Relaxed point defects in ReAlGe (P4/nmm)

Each is one defect in a periodic cell, named by the atoms that it adds and removes. Nearby atoms may have rearranged, and its site needn't be the most stable one. Unless it was free, the lattice is the bulk crystal's, which may come from another functional.

One interstitial H atom (Al16Ge16HRe16), relaxed in r2SCAN with the lattice free:
49
Lattice="-6.5142 -6.4982 0 0 6.4982 -8.1604 13.0283 12.9965 -16.3207" pbc="T T T"
Ge 8.978 15.44 -23.716
Ge 12.24 18.698 -23.713
Re 7.362 13.816 -22.474
Re 10.617 17.067 -22.493
Al 5.726 12.205 -21.075
Al 9.016 15.484 -21.09
Al 7.531 13.816 -19.756
Al 4.109 10.579 -19.706
Al 7.342 10.579 -19.706
Al 10.613 13.816 -19.715
Re 2.471 8.945 -18.291
Re 5.726 8.948 -18.293
Re 5.726 12.207 -18.3
Re 8.986 12.188 -18.291
Ge 4.102 7.317 -17.067
Ge 4.098 10.567 -17.061
Ge 7.354 10.567 -17.061
Ge 0.863 7.317 -17.048
Ge 2.473 8.942 -15.556
Ge 5.726 8.934 -15.553
Ge 5.726 12.193 -15.551
Ge 8.988 12.191 -15.556
Re 0.839 7.317 -14.331
Re 4.09 7.317 -14.314
Re 4.102 10.564 -14.333
Re 7.349 10.564 -14.333
Al 2.436 5.649 -12.93
Al -0.788 5.692 -12.911
Al 5.726 8.928 -12.915
Al 0.838 7.317 -11.555
Al 3.92 7.317 -11.596
Al -2.405 4.056 -11.546
Al 0.828 4.056 -11.546
H 5.726 7.317 -11.045
Re -4.048 2.447 -10.131
Re -0.788 2.428 -10.14
Re -0.788 5.687 -10.133
Re 2.466 5.69 -10.131
Ge -5.679 0.819 -8.906
Ge -2.44 0.819 -8.887
Ge -2.417 4.068 -8.901
Ge 0.84 4.068 -8.901
Ge -0.788 2.442 -7.391
Ge 2.464 5.693 -7.395
Re -2.416 0.819 -6.171
Re 0.835 4.071 -6.173
Al -4.013 -0.849 -4.769
Al -0.788 2.445 -4.75
Al 2.436 2.488 -4.769
